Relaxed point defects in YZnAsO (P4/nmm)

Each is one defect in a periodic cell, named by the atoms that it adds and removes. Nearby atoms may have rearranged, and its site needn't be the most stable one. Unless it was free, the lattice is the bulk crystal's, which may come from another functional.

As in place of one Y atom (As17O16Y15Zn16, charge -1, atomic moments summing to 0.6 μB), loosely relaxed in r2SCAN:
64
Lattice="-7.8754 -7.8754 0 7.8754 -7.8754 0 0 -7.8754 8.8793" pbc="T T T"
O -1.017 -10.81 0.011
O 2.979 -10.799 0.023
O -2.941 -8.889 0.014
O 0.975 -8.865 0.003
O -0.992 -6.899 0.007
O 2.941 -6.906 0.026
O 4.923 -4.956 0.033
O -2.928 -4.895 0.025
O 0.966 -4.934 0.025
O 2.913 -2.951 0.04
O 0.923 -0.942 0.016
As 0.58 -15.128 1.026
Y 0.978 -10.867 1.069
Y -2.966 -10.836 1.101
Y 4.92 -10.824 1.102
Y -2.995 -6.892 1.071
Y 0.959 -6.912 1.093
Y 4.887 -6.911 1.114
Y 0.955 -2.982 1.121
As -0.959 -16.723 2.794
As -0.969 -12.772 2.812
As 2.986 -12.752 2.846
As -4.878 -8.887 2.821
As -0.967 -8.85 2.848
As -4.923 -12.811 2.855
As 2.997 -8.85 2.871
As -0.983 -4.898 2.868
Zn 0.999 -16.734 4.373
Zn -0.949 -14.765 4.389
Zn 2.95 -14.765 4.378
Zn -6.891 -12.795 4.447
Zn -2.912 -12.801 4.398
Zn 1 -12.796 4.383
Zn 4.903 -12.78 4.448
Zn -4.915 -10.819 4.434
Zn -0.99 -10.83 4.446
Zn -2.951 -8.876 4.431
Zn 1 -8.852 4.433
Zn -0.982 -6.887 4.448
Zn -2.913 -16.801 4.472
Zn -4.896 -14.767 4.489
Zn 2.971 -10.834 4.474
Zn 6.807 -10.815 4.503
As 0.96 -18.661 6.003
As -2.88 -14.781 6.005
As 1.01 -14.757 6.012
As 4.918 -14.777 6.035
As 0.968 -10.824 6.048
As 0.984 -6.892 6.047
As -2.967 -10.853 6.055
As 4.859 -10.877 6.155
Y -1.049 -8.933 7.695
Y -0.961 -20.628 7.794
Y -4.89 -16.71 7.812
Y -0.994 -16.742 7.798
Y 2.939 -16.748 7.799
Y -4.954 -12.831 7.844
Y -0.997 -12.815 7.802
Y 2.949 -12.8 7.83
O 0.961 -20.51 8.724
O -4.762 -14.784 8.728
O 4.929 -16.725 8.859
O 6.922 -14.813 8.872
O -0.976 -10.822 8.863

As in place of one Y atom (As17O16Y15Zn16, charge -3, atomic moments summing to 0.6 μB), loosely relaxed in r2SCAN:
64
Lattice="-7.8754 -7.8754 0 7.8754 -7.8754 0 0 -7.8754 8.8793" pbc="T T T"
O -2.925 -8.888 0.046
O 0.973 -8.852 0.004
O 4.962 -8.837 0.028
O -0.987 -6.896 0.013
O -2.92 -4.884 0.045
O 0.968 -4.93 0.035
O -1.007 -2.981 0
O -2.918 -12.823 0.062
O -4.901 -10.866 0.11
O 2.999 -10.781 0.075
O 2.965 -6.899 0.059
Y 0.979 -10.86 1.046
Y -2.931 -10.833 1.136
Y -3.008 -6.887 1.064
Y 0.971 -6.899 1.091
Y 4.973 -6.899 1.116
Y 0.964 -2.915 1.077
Y 4.954 -10.811 1.151
As 0.381 -14.736 1.273
As -0.851 -16.56 2.649
As -0.857 -12.896 2.678
As 3.025 -12.765 2.838
As -4.846 -8.873 2.829
As -4.875 -12.808 2.88
As -0.97 -8.889 2.885
As 2.996 -8.844 2.878
As -0.981 -4.91 2.892
Zn 0.986 -16.723 4.331
Zn 1.006 -12.803 4.35
Zn 5.06 -8.942 4.35
Zn -0.957 -14.764 4.419
Zn 2.964 -14.763 4.392
Zn -6.883 -12.779 4.445
Zn -2.848 -12.76 4.386
Zn -4.917 -10.814 4.439
Zn -4.874 -14.77 4.492
Zn 4.905 -12.777 4.495
Zn -1.1 -10.877 4.477
Zn 2.98 -10.831 4.462
Zn 6.697 -10.764 4.485
Zn -2.959 -8.885 4.47
Zn 1.006 -8.872 4.458
Zn -0.964 -6.894 4.461
As 0.902 -18.627 5.955
As -2.864 -14.789 5.99
As 1.027 -14.762 6.018
As 0.907 -10.896 5.987
As 1.008 -6.888 6.038
As 4.929 -14.782 6.052
As 4.738 -10.942 6.239
As -3.066 -10.8 6.153
Y -0.986 -20.584 7.726
Y -0.961 -8.924 7.741
Y -4.925 -16.732 7.846
Y -1.013 -16.73 7.783
Y 2.984 -16.739 7.844
Y -4.92 -12.803 7.831
Y -0.999 -12.805 7.806
Y 2.982 -12.787 7.873
O 0.969 -20.428 8.605
O -4.71 -14.762 8.658
O 0.968 -9.058 8.672
O 6.941 -14.748 8.766
O -1.013 -18.664 8.877

Y in place of one O atom (As16O15Y17Zn16, charge +1, atomic moments summing to 1.2 μB), loosely relaxed in r2SCAN:
64
Lattice="-7.8754 -7.8754 0 7.8754 -7.8754 0 0 -7.8754 8.8793" pbc="T T T"
O -2.871 -12.894 0.024
O 0.99 -8.829 0.038
O 5.005 -8.761 0.024
O 0.99 -4.952 0.04
O -2.934 -8.981 0.092
O -1.026 -6.891 0.069
O -2.933 -4.798 0.091
O -4.817 -11.054 0.159
O 3.059 -10.603 0.159
O 2.973 -6.89 0.163
Y 1.026 -10.872 1.044
Y -3.042 -6.89 1.043
Y 1.026 -2.908 1.044
Y -2.824 -10.945 1.218
Y 5.052 -10.71 1.218
Y 0.956 -6.891 1.179
Y 5.015 -6.89 1.2
Y 0.8 -14.766 1.759
As -0.925 -9.113 2.718
As -0.93 -4.668 2.718
As -0.882 -16.777 2.775
As -0.886 -12.759 2.777
As 2.932 -12.834 2.801
As -4.946 -8.826 2.801
As -4.826 -12.898 2.964
As 3.055 -8.766 2.963
Zn -1.415 -6.891 3.647
Zn -1.079 -14.771 4.344
Zn 4.927 -12.837 4.322
Zn -6.914 -12.664 4.346
Zn 0.969 -8.995 4.345
Zn -2.946 -8.821 4.311
Zn -0.882 -18.614 4.446
Zn -0.882 -10.921 4.444
Zn -4.831 -10.838 4.363
Zn 3.045 -10.829 4.363
Zn 1.026 -16.721 4.491
Zn 2.856 -14.766 4.525
Zn 1.024 -12.813 4.489
Zn -2.971 -16.305 4.637
Zn -2.975 -13.236 4.639
Zn 2.618 -6.893 4.689
As 0.139 -6.893 5.49
As -2.816 -10.845 5.93
As 5.061 -10.809 5.932
As 1.114 -18.657 6.047
As 4.797 -14.768 6.029
As 1.115 -10.878 6.044
As 0.789 -14.765 6.083
As -3.739 -14.766 6.731
Y -1.039 -20.637 7.726
Y -4.607 -17.341 7.654
Y -6.391 -14.765 7.739
Y -4.606 -12.191 7.654
Y -1.04 -8.894 7.727
Y -0.957 -16.729 7.869
Y 2.973 -16.584 7.859
Y 2.973 -12.947 7.859
Y -0.956 -12.803 7.869
O 1.219 -20.674 8.592
O 1.218 -8.857 8.591
O -0.923 -18.767 8.833
O -0.923 -10.764 8.833
O -0.688 -22.641 8.872

Y in place of one O atom (As16O15Y17Zn16, charge +3, atomic moments summing to 1.4 μB), loosely relaxed in r2SCAN:
64
Lattice="-7.8754 -7.8754 0 7.8754 -7.8754 0 0 -7.8754 8.8793" pbc="T T T"
Y -6.287 -6.891 0.019
O 3.031 -6.89 0.009
O -0.662 -14.766 0.329
Y 1.111 -10.802 0.985
Y -2.771 -6.89 0.991
Y 1.111 -2.979 0.984
Y -2.827 -10.861 1.073
Y 5.048 -10.796 1.073
Y 1.044 -6.89 1.053
Y 4.971 -6.89 1.132
Y 0.324 -14.767 2.585
As 2.793 -12.899 2.646
As -5.079 -8.762 2.641
As -4.952 -12.827 2.827
As -0.996 -8.862 2.757
As 2.926 -8.834 2.832
As -0.999 -4.919 2.76
As -1.222 -16.908 3.032
As -1.223 -12.626 3.033
Zn 4.823 -12.872 4.205
Zn -3.053 -8.788 4.201
Zn 2.906 -10.89 4.26
Zn -4.97 -10.775 4.252
Zn -1.049 -6.893 4.337
Zn 2.909 -14.77 4.41
Zn 0.942 -8.84 4.396
Zn 2.863 -6.89 4.439
Zn 0.937 -4.942 4.397
Zn 0.928 -16.883 4.468
Zn 0.925 -12.654 4.477
Zn 6.861 -10.992 4.536
Zn -1.016 -10.664 4.533
Zn -3.136 -12.768 4.581
Zn 4.74 -8.895 4.58
Zn -1.315 -14.767 4.817
As 0.903 -14.768 5.919
As 4.878 -14.766 5.93
As 1.035 -18.723 6.004
As 4.856 -11.008 5.956
As 1.033 -10.809 6.006
As -3.024 -10.65 5.952
As 0.858 -6.891 6.001
As -3.224 -14.767 6.233
Y -4.663 -17.128 7.522
Y -4.664 -12.403 7.521
Y -0.903 -20.67 7.78
Y -0.871 -16.756 7.755
Y 3.079 -16.655 7.761
Y 3.079 -12.876 7.761
Y -0.872 -12.775 7.754
Y -0.904 -8.862 7.779
O 1.213 -20.538 8.581
O 1.213 -8.995 8.581
O -0.89 -18.737 8.831
O -2.878 -16.77 8.803
O 1.066 -16.719 8.814
O -0.89 -14.766 8.787
O -2.879 -12.761 8.803
O 1.066 -12.812 8.812
O -0.891 -10.795 8.83
O -2.814 -20.753 8.867
O -4.768 -18.831 8.87
O 3.107 -18.576 8.871
O 5.061 -16.654 8.867

Y in place of one O atom (As16O15Y17Zn16, charge +5), loosely relaxed in r2SCAN:
64
Lattice="-7.8754 -7.8754 0 7.8754 -7.8754 0 0 -7.8754 8.8793" pbc="T T T"
O -2.781 -12.912 0
O -0.892 -10.867 0.004
O 3.121 -10.618 0.03
O 5.093 -8.747 0.001
O 3.121 -3.163 0.03
O -0.892 -2.917 0.006
O 3.037 -6.891 0.074
O -0.488 -14.769 0.206
Y 1.131 -10.776 0.998
Y 1.132 -3.008 0.998
Y -2.829 -10.898 1.123
Y 5.046 -10.76 1.123
Y -2.731 -6.89 1.094
Y 1.04 -6.891 1.09
Y 4.965 -6.891 1.169
Y 0.507 -14.762 2.282
As 2.794 -12.879 2.68
As -1.018 -8.899 2.715
As -5.086 -8.772 2.678
As -1.012 -4.881 2.717
As -4.922 -12.82 2.859
As 2.955 -8.838 2.86
As -1.224 -16.722 3.109
As -1.221 -12.816 3.105
Zn 4.819 -12.865 4.208
Zn -3.065 -8.795 4.208
Zn -1.167 -6.889 4.222
Zn 2.907 -10.888 4.308
Zn -4.97 -10.767 4.301
Zn 0.93 -8.907 4.339
Zn 0.933 -4.882 4.342
Zn 2.86 -14.763 4.447
Zn 6.896 -10.928 4.445
Zn -0.983 -10.732 4.441
Zn 0.937 -16.78 4.511
Zn 0.935 -12.75 4.509
Zn 2.814 -6.89 4.458
Zn -3.159 -12.806 4.65
Zn 4.716 -8.858 4.654
Zn -1.286 -14.767 4.874
As 0.679 -6.894 5.837
As 4.845 -14.767 5.91
As 4.941 -11.027 5.931
As -2.939 -10.637 5.931
As 1.011 -18.694 5.988
As 0.895 -14.765 6.04
As 1.008 -10.839 5.99
As -3.401 -14.766 6.359
Y -4.629 -17.339 7.493
Y -4.628 -12.189 7.49
Y -0.915 -20.617 7.756
Y -0.896 -16.756 7.81
Y 3.073 -16.594 7.773
Y 3.074 -12.938 7.774
Y -0.895 -12.777 7.809
Y -0.919 -8.92 7.755
Y -6.268 -14.766 8.357
O 1.279 -20.539 8.552
O 1.276 -8.994 8.555
O 1.057 -16.705 8.834
O -0.923 -14.766 8.841
O 1.058 -12.828 8.833
O -2.963 -16.751 8.859
O -2.963 -12.78 8.856

Y in place of one O atom (As16O15Y17Zn16, charge +2, atomic moments summing to 0.7 μB), loosely relaxed in r2SCAN:
64
Lattice="-7.8754 -7.8754 0 7.8754 -7.8754 0 0 -7.8754 8.8793" pbc="T T T"
O 3.024 -6.892 0.001
Y -6.263 -6.892 0.215
O -0.707 -14.768 0.352
Y -2.826 -10.839 1.044
Y 1.089 -10.819 0.979
Y 5.048 -10.82 1.044
Y -2.758 -6.892 1.015
Y 1.089 -2.965 0.977
Y 1.038 -6.892 1.051
Y 4.943 -6.891 1.149
Y 0.185 -14.762 2.691
As 2.789 -12.912 2.659
As -5.084 -8.746 2.658
As -4.95 -12.83 2.818
As -0.989 -8.836 2.766
As 2.924 -8.829 2.825
As -0.989 -4.943 2.761
As -1.143 -17.083 2.922
As -1.145 -12.453 2.921
Zn 4.826 -12.879 4.209
Zn -4.961 -10.779 4.242
Zn -3.052 -8.768 4.212
Zn 2.911 -10.884 4.254
Zn -1.035 -6.888 4.35
Zn 2.884 -14.763 4.43
Zn 0.948 -8.814 4.411
Zn 2.882 -6.889 4.445
Zn 0.949 -4.97 4.406
Zn 0.917 -16.903 4.472
Zn -3.054 -12.752 4.477
Zn 0.906 -12.628 4.476
Zn 4.824 -8.906 4.476
Zn 6.873 -11.037 4.559
Zn -1.013 -10.621 4.561
Zn -1.331 -14.767 4.854
As 0.886 -14.767 5.936
As 4.878 -14.762 5.947
As 4.849 -10.996 5.946
As -3.035 -10.66 5.945
As 1.054 -18.741 6.005
As 1.048 -10.792 6.011
As 0.863 -6.889 6.031
As -3.24 -14.766 6.223
Y -4.684 -17.073 7.517
Y -4.685 -12.461 7.517
Y -0.873 -16.749 7.737
Y -0.874 -12.786 7.738
Y -0.898 -20.714 7.809
Y 3.075 -16.672 7.764
Y 3.075 -12.863 7.764
Y -0.899 -8.822 7.809
O 1.211 -20.572 8.608
O 1.211 -8.963 8.607
O -0.893 -18.732 8.78
O -2.876 -16.757 8.789
O 1.061 -16.723 8.81
O -0.887 -14.768 8.784
O -2.877 -12.778 8.789
O 1.061 -12.812 8.809
O -0.894 -10.803 8.78
O -2.83 -20.75 8.875
O -4.778 -18.807 8.854
O 3.096 -18.603 8.856
O 5.045 -16.66 8.876

Y in place of one O atom (As16O15Y17Zn16, charge +4, atomic moments summing to 0.6 μB), loosely relaxed in r2SCAN:
64
Lattice="-7.8754 -7.8754 0 7.8754 -7.8754 0 0 -7.8754 8.8793" pbc="T T T"
O -4.766 -11.001 0.031
O 3.11 -10.656 0.03
O 3.031 -6.89 0.05
O -0.587 -14.766 0.266
Y 1.113 -10.792 1.008
Y -2.851 -6.89 0.99
Y 1.113 -2.99 1.008
Y -2.829 -10.888 1.125
Y 5.046 -10.769 1.124
Y 1.023 -6.89 1.081
Y 4.982 -6.891 1.144
Y 0.483 -14.767 2.313
As 2.8 -12.872 2.695
As -1.021 -8.907 2.734
As -5.071 -8.78 2.692
As -1.015 -4.878 2.735
As -4.916 -12.814 2.847
As 2.959 -8.842 2.846
As -1.195 -16.768 3.071
As -1.193 -12.768 3.072
Zn 4.823 -12.854 4.231
Zn -3.053 -8.801 4.239
Zn -1.149 -6.892 4.216
Zn 2.915 -10.884 4.31
Zn -4.962 -10.77 4.306
Zn 0.937 -8.911 4.332
Zn 0.939 -4.881 4.337
Zn 2.884 -14.765 4.45
Zn 2.857 -6.892 4.435
Zn 0.946 -16.808 4.503
Zn 0.944 -12.728 4.514
Zn 6.89 -10.943 4.484
Zn -0.988 -10.722 4.486
Zn -3.132 -12.797 4.624
Zn 4.744 -8.863 4.623
Zn -1.267 -14.77 4.808
As 0.73 -6.896 5.826
As 4.874 -14.762 5.93
As 1.025 -18.707 6.007
As 0.911 -14.77 6.014
As 4.916 -10.998 5.962
As 1.025 -10.825 6.01
As -2.961 -10.659 5.961
As -3.269 -14.766 6.286
Y -4.625 -12.296 7.549
Y -4.625 -17.236 7.55
Y -0.941 -20.598 7.743
Y -0.94 -8.935 7.743
Y -0.889 -16.751 7.795
Y 3.063 -16.624 7.774
Y 3.063 -12.908 7.775
Y -0.889 -12.782 7.794
Y -6.37 -14.766 8.385
O 1.222 -20.531 8.577
O 1.222 -9.001 8.579
O -2.902 -16.797 8.845
O 1.056 -16.712 8.842
O -0.93 -14.766 8.831
O 1.057 -12.82 8.84
O -2.902 -12.735 8.844
O -2.803 -20.765 8.875
O -0.895 -18.739 8.876
O 5.073 -16.642 8.873
O -0.895 -10.794 8.876

Y in place of one As atom (As15O16Y17Zn16, charge +2), loosely relaxed in r2SCAN:
64
Lattice="-7.8754 -7.8754 0 7.8754 -7.8754 0 0 -7.8754 8.8793" pbc="T T T"
O -0.963 -14.766 0.039
O -2.905 -12.78 0.033
O 0.986 -12.778 0.033
O -4.897 -10.826 0.012
O -1.013 -10.837 0.007
O 2.981 -10.833 0.013
O -6.889 -8.877 0.034
O -3.006 -8.884 0.045
O 4.973 -8.878 0.034
O -4.937 -6.89 0.024
O -3.005 -4.898 0.043
O -1.011 -2.945 0.006
Y 0.982 -10.749 0.987
Y -2.949 -6.891 1.046
Y 0.983 -3.028 0.992
Y 4.916 -6.891 1.051
Y 0.988 -14.764 1.174
Y -2.953 -10.837 1.176
Y 4.925 -10.821 1.177
Y 0.96 -6.889 1.385
As -4.971 -12.828 2.735
As -0.928 -8.831 2.728
As 2.907 -8.828 2.732
As -0.926 -4.948 2.729
As -0.957 -16.673 2.892
As -0.961 -12.854 2.895
As 2.934 -12.894 2.911
As -4.944 -8.764 2.912
Zn 2.906 -10.858 4.332
Zn -4.969 -10.798 4.343
Zn -0.94 -10.843 4.348
Zn 6.935 -10.808 4.348
Zn 4.921 -8.779 4.347
Zn -2.957 -12.881 4.351
Zn 4.931 -12.889 4.356
Zn 0.99 -8.883 4.39
Zn -2.946 -8.773 4.355
Zn -0.934 -6.891 4.391
Zn 2.914 -6.893 4.401
Zn 0.988 -4.895 4.397
Zn 0.981 -16.531 4.573
Zn 0.98 -13 4.572
Zn -0.869 -14.766 4.867
Zn 2.829 -14.765 4.903
As -2.957 -10.827 5.898
As 4.914 -10.828 5.892
As 0.984 -18.669 5.997
As -3.126 -14.767 6.041
As 5.118 -14.768 6.04
As 0.985 -10.859 5.994
As 0.989 -6.892 6.004
Y 0.981 -14.767 7.319
Y -1.249 -16.916 7.688
Y 3.216 -16.918 7.685
Y -1.246 -12.618 7.687
Y 3.211 -12.617 7.685
Y -0.941 -20.709 7.816
Y -4.962 -16.705 7.815
Y -4.963 -12.828 7.814
Y -0.939 -8.822 7.816
O 0.981 -16.642 8.523
O 0.981 -12.894 8.528
O -0.954 -14.767 8.573
O 2.92 -14.768 8.554

Y in place of one As atom (As15O16Y17Zn16, charge +4), loosely relaxed in r2SCAN:
64
Lattice="-7.8754 -7.8754 0 7.8754 -7.8754 0 0 -7.8754 8.8793" pbc="T T T"
O -2.934 -12.782 0.042
O 0.981 -12.791 0
O 4.942 -8.877 0.043
O -4.902 -6.892 0
O 6.876 -6.892 0.014
O 0.981 -0.993 0
O -1.015 -10.87 0.051
O 2.97 -10.859 0.068
O -4.905 -10.8 0.067
O -2.985 -8.894 0.072
O -2.985 -4.89 0.073
O -1.015 -2.914 0.052
Y 4.884 -6.891 1.028
Y 0.983 -14.767 1.103
Y 0.971 -10.819 1.05
Y -2.93 -6.893 1.053
Y 0.972 -2.965 1.051
Y -2.957 -10.843 1.218
Y 4.918 -10.816 1.218
Y 0.913 -6.89 1.401
As -4.94 -12.844 2.776
As -0.944 -8.839 2.777
As 2.936 -8.809 2.775
As -0.942 -4.944 2.776
As -0.931 -16.722 2.863
As -0.93 -12.813 2.861
As 2.902 -12.831 2.851
As -4.973 -8.822 2.85
Zn -0.939 -18.705 4.401
Zn -2.941 -16.688 4.379
Zn -2.942 -12.842 4.378
Zn 4.919 -12.836 4.357
Zn -4.962 -10.828 4.371
Zn -0.939 -10.834 4.4
Zn 2.911 -10.821 4.37
Zn 0.998 -8.86 4.408
Zn -2.956 -8.812 4.359
Zn -0.992 -6.888 4.441
Zn 1.001 -4.919 4.407
Zn 0.992 -16.619 4.511
Zn -4.872 -14.763 4.457
Zn -0.845 -14.763 4.453
Zn 2.829 -14.764 4.469
Zn 0.994 -12.91 4.514
As -2.961 -10.824 5.933
As 4.913 -10.828 5.933
As 0.995 -18.664 6.02
As -2.816 -14.762 6.046
As 4.856 -14.763 6.013
As 0.995 -10.867 6.022
As 1.009 -6.891 6.029
Y 0.984 -14.768 7.294
Y -1.222 -16.963 7.747
Y 3.169 -16.983 7.731
Y -1.222 -12.572 7.747
Y 3.169 -12.552 7.731
Y -0.965 -20.703 7.811
Y -4.943 -16.716 7.825
Y -4.943 -12.819 7.826
Y -0.965 -8.833 7.811
O 0.971 -16.64 8.532
O 2.832 -14.768 8.488
O 0.971 -12.897 8.534
O -0.881 -14.768 8.606

Y in place of one As atom (As15O16Y17Zn16, charge -2, atomic moments summing to 1.5 μB), loosely relaxed in r2SCAN:
64
Lattice="-7.8754 -7.8754 0 7.8754 -7.8754 0 0 -7.8754 8.8793" pbc="T T T"
O 0.979 -12.827 0.032
O -1.011 -10.887 0.013
O 2.97 -10.886 0.03
O -2.995 -8.897 0.007
O -2.971 -4.941 0.02
O 4.933 -4.942 0.002
O -0.979 -14.776 0.062
O -6.895 -8.851 0.064
O -4.938 -6.901 0.052
Y 0.972 -10.812 1.046
Y -2.914 -6.922 1.032
Y 4.861 -6.925 1.037
Y 0.981 -3.018 1.036
Y 0.978 -14.773 1.238
Y -2.983 -10.868 1.154
Y 4.949 -10.852 1.156
Y 0.96 -6.93 1.189
As -0.979 -8.845 2.74
As -0.914 -4.953 2.745
As -1 -16.784 2.802
As -4.962 -12.856 2.764
As -4.922 -8.913 2.792
As 2.953 -8.82 2.751
As -0.948 -12.796 2.876
As 2.919 -12.818 2.881
Zn -2.931 -12.866 4.337
Zn 4.926 -12.861 4.305
Zn -3.02 -8.778 4.342
Zn 0.986 -8.749 4.321
Zn -0.901 -18.662 4.389
Zn -2.891 -16.654 4.372
Zn -6.879 -12.768 4.434
Zn -4.977 -10.8 4.366
Zn -0.917 -10.826 4.383
Zn 2.892 -10.83 4.36
Zn -0.946 -6.881 4.38
Zn 2.937 -6.887 4.431
Zn 1.009 -16.428 4.641
Zn -0.763 -14.621 4.889
Zn 2.727 -14.573 4.9
Zn 0.956 -12.848 5.094
As 4.926 -10.855 5.918
As -2.952 -10.845 5.926
As 1.006 -18.723 6.034
As -3.088 -14.774 6.045
As 5.061 -14.773 5.996
As 0.999 -10.536 6.029
As 0.971 -6.834 6.021
Y 0.981 -14.845 7.147
Y -1.164 -16.939 7.696
Y 3.124 -16.943 7.699
Y -1.133 -12.674 7.69
Y 3.099 -12.679 7.69
Y -0.956 -20.735 7.817
Y -4.97 -16.71 7.824
Y -4.952 -12.851 7.825
Y -0.935 -8.826 7.821
O -0.95 -14.807 8.641
O 2.917 -14.808 8.639
O 0.98 -12.884 8.64
O 0.976 -16.736 8.686
O 4.956 -16.775 8.871
O -0.984 -10.828 8.858
O 2.95 -10.833 8.86

Y in place of one As atom (As15O16Y17Zn16, charge -4), loosely relaxed in r2SCAN:
64
Lattice="-7.8754 -7.8754 0 7.8754 -7.8754 0 0 -7.8754 8.8793" pbc="T T T"
O -0.979 -14.767 0.042
O 0.97 -12.835 0.042
O 2.95 -10.882 0.01
O -2.997 -8.856 0.002
O -6.904 -8.822 0.046
O -0.984 -2.907 0.002
O -4.954 -6.892 0.058
Y -2.935 -6.877 1.032
Y 4.864 -6.908 1.022
Y -2.955 -10.834 1.15
Y 0.966 -10.814 1.052
Y 4.921 -10.83 1.149
Y 0.952 -6.891 1.147
Y 0.99 -2.967 1.057
Y 0.961 -14.765 1.276
As -1.092 -16.784 2.72
As -4.901 -12.908 2.745
As -0.993 -12.665 2.72
As 3.052 -12.742 2.718
As -4.917 -8.989 2.711
As -0.974 -8.773 2.733
As 2.851 -8.848 2.749
As -0.867 -4.915 2.733
Zn 5.001 -12.791 4.275
Zn -4.928 -10.892 4.322
Zn -0.924 -10.778 4.348
Zn 4.862 -8.834 4.323
Zn -3.061 -8.732 4.334
Zn -2.787 -12.941 4.418
Zn 2.803 -10.965 4.431
Zn 0.957 -8.809 4.416
Zn 2.92 -6.917 4.431
Zn -0.957 -6.85 4.384
Zn 1.026 -4.963 4.399
Zn -0.791 -18.507 4.484
Zn 1.95 -16.276 4.92
Zn -0.539 -15.736 4.932
Zn 2.519 -13.802 4.923
Zn 0.037 -13.27 4.927
As 4.998 -14.717 5.929
As -2.933 -10.814 5.905
As 4.935 -10.833 5.91
As 1.094 -18.894 6.029
As -3.097 -14.813 6.013
As 0.944 -10.643 6.037
As 0.944 -6.886 6.027
Y 0.992 -14.774 7.016
Y -1.145 -16.892 7.722
Y 3.089 -16.931 7.71
Y -1.113 -12.616 7.713
Y 3.108 -12.631 7.709
Y -0.94 -20.732 7.784
Y -4.977 -16.678 7.8
Y -4.979 -12.852 7.797
Y -0.931 -8.815 7.784
O -0.93 -14.759 8.623
O 2.902 -14.779 8.606
O 0.967 -16.694 8.655
O 0.99 -12.849 8.654
O 4.942 -16.753 8.846
O -2.982 -12.798 8.848
O -2.926 -20.67 8.868
O -4.921 -18.664 8.859
O -0.996 -18.748 8.851

Y in place of one As atom (As15O16Y17Zn16, charge +3, atomic moments summing to 0.6 μB), loosely relaxed in r2SCAN:
64
Lattice="-7.8754 -7.8754 0 7.8754 -7.8754 0 0 -7.8754 8.8793" pbc="T T T"
O -0.98 -14.767 0.027
O -2.915 -12.776 0.037
O 0.983 -12.786 0.018
O -1.014 -10.852 0.026
O 2.979 -10.85 0.039
O -4.897 -10.811 0.038
O -6.893 -8.873 0.019
O 4.961 -8.883 0.04
O -4.925 -6.892 0.015
O -1.013 -2.933 0.024
O -2.996 -8.889 0.058
O -2.995 -4.896 0.057
Y 0.978 -10.778 1.012
Y -2.944 -6.892 1.046
Y 4.894 -6.891 1.03
Y 0.978 -3.005 1.012
Y 0.982 -14.766 1.144
Y -2.951 -10.839 1.195
Y 4.925 -10.822 1.194
Y 0.942 -6.891 1.384
As -0.936 -8.833 2.746
As 2.917 -8.817 2.75
As -0.934 -4.947 2.745
As -4.961 -12.839 2.751
As -0.943 -16.691 2.891
As 2.916 -12.871 2.894
As -0.948 -12.838 2.894
As -4.964 -8.787 2.894
Zn 2.909 -10.837 4.347
Zn -4.918 -14.765 4.443
Zn -2.955 -12.857 4.364
Zn 4.929 -12.862 4.356
Zn -4.967 -10.816 4.351
Zn -0.94 -10.83 4.381
Zn 6.937 -10.821 4.378
Zn 0.995 -8.868 4.398
Zn -2.951 -8.788 4.354
Zn 4.923 -8.791 4.356
Zn -0.961 -6.891 4.416
Zn 0.993 -4.912 4.4
Zn 0.984 -16.581 4.559
Zn 0.984 -12.945 4.557
Zn -0.852 -14.765 4.673
Zn 2.825 -14.766 4.692
As -2.964 -10.822 5.913
As 4.912 -10.822 5.91
As 0.992 -18.678 6.011
As -2.996 -14.766 6.045
As 5 -14.764 6.03
As 0.993 -10.853 6.011
As 0.992 -6.892 6.016
Y 0.991 -14.769 7.317
Y 3.198 -16.954 7.706
Y -1.238 -16.937 7.71
Y -1.237 -12.6 7.71
Y 3.197 -12.582 7.704
Y -0.95 -20.709 7.811
Y -4.955 -16.706 7.819
Y -4.954 -12.829 7.818
Y -0.95 -8.826 7.812
O 0.98 -16.65 8.525
O 2.897 -14.768 8.512
O 0.98 -12.888 8.528
O -0.925 -14.769 8.569

Y in place of one As atom (As15O16Y17Zn16, charge +1, atomic moments summing to 0.6 μB), loosely relaxed in r2SCAN:
64
Lattice="-7.8754 -7.8754 0 7.8754 -7.8754 0 0 -7.8754 8.8793" pbc="T T T"
O -0.966 -14.766 0.049
O -2.911 -12.779 0.008
O 0.988 -12.793 0.039
O -4.896 -10.817 0.009
O 2.98 -10.84 0.009
O -6.887 -8.862 0.039
O -2.989 -8.883 0.027
O 4.966 -8.876 0.009
O -4.929 -6.89 0.032
O -2.989 -4.898 0.026
Y 0.98 -10.764 0.996
Y -2.928 -6.89 1.027
Y 4.895 -6.89 1.03
Y 0.98 -3.016 0.996
Y 0.989 -14.766 1.197
Y -2.942 -10.839 1.163
Y 4.934 -10.818 1.162
Y 0.951 -6.889 1.38
As -4.97 -12.839 2.715
As -0.928 -8.824 2.719
As 2.903 -8.817 2.716
As -0.927 -4.956 2.716
As -0.95 -16.71 2.886
As 2.905 -12.875 2.921
As -0.946 -12.822 2.886
As -4.972 -8.782 2.923
Zn -2.943 -12.879 4.322
Zn 4.917 -12.892 4.334
Zn -4.986 -10.81 4.335
Zn 2.885 -10.846 4.331
Zn -2.957 -8.769 4.338
Zn 4.929 -8.776 4.328
Zn -0.92 -10.835 4.357
Zn 6.953 -10.823 4.358
Zn 0.993 -8.85 4.389
Zn -0.939 -6.889 4.391
Zn 2.916 -6.89 4.394
Zn 0.994 -4.929 4.386
Zn 0.947 -16.554 4.725
Zn 0.948 -12.984 4.73
Zn -0.838 -14.768 4.931
Zn 2.79 -14.766 4.907
As -2.96 -10.83 5.883
As 4.913 -10.829 5.879
As 0.996 -18.787 6.02
As -3.124 -14.763 6.028
As 5.104 -14.765 6.028
As 0.994 -10.748 6.019
As 0.987 -6.889 6.008
Y 0.985 -14.767 7.321
Y -1.224 -16.928 7.657
Y 3.195 -16.931 7.669
Y -1.222 -12.605 7.658
Y 3.194 -12.603 7.669
Y -0.931 -20.719 7.806
Y -4.962 -16.699 7.813
Y -4.962 -12.833 7.814
Y -0.93 -8.813 7.805
O 0.982 -16.665 8.533
O 2.922 -14.767 8.546
O 0.982 -12.87 8.536
O -0.941 -14.767 8.575
O -1.006 -18.722 8.87
O -1.005 -10.81 8.869
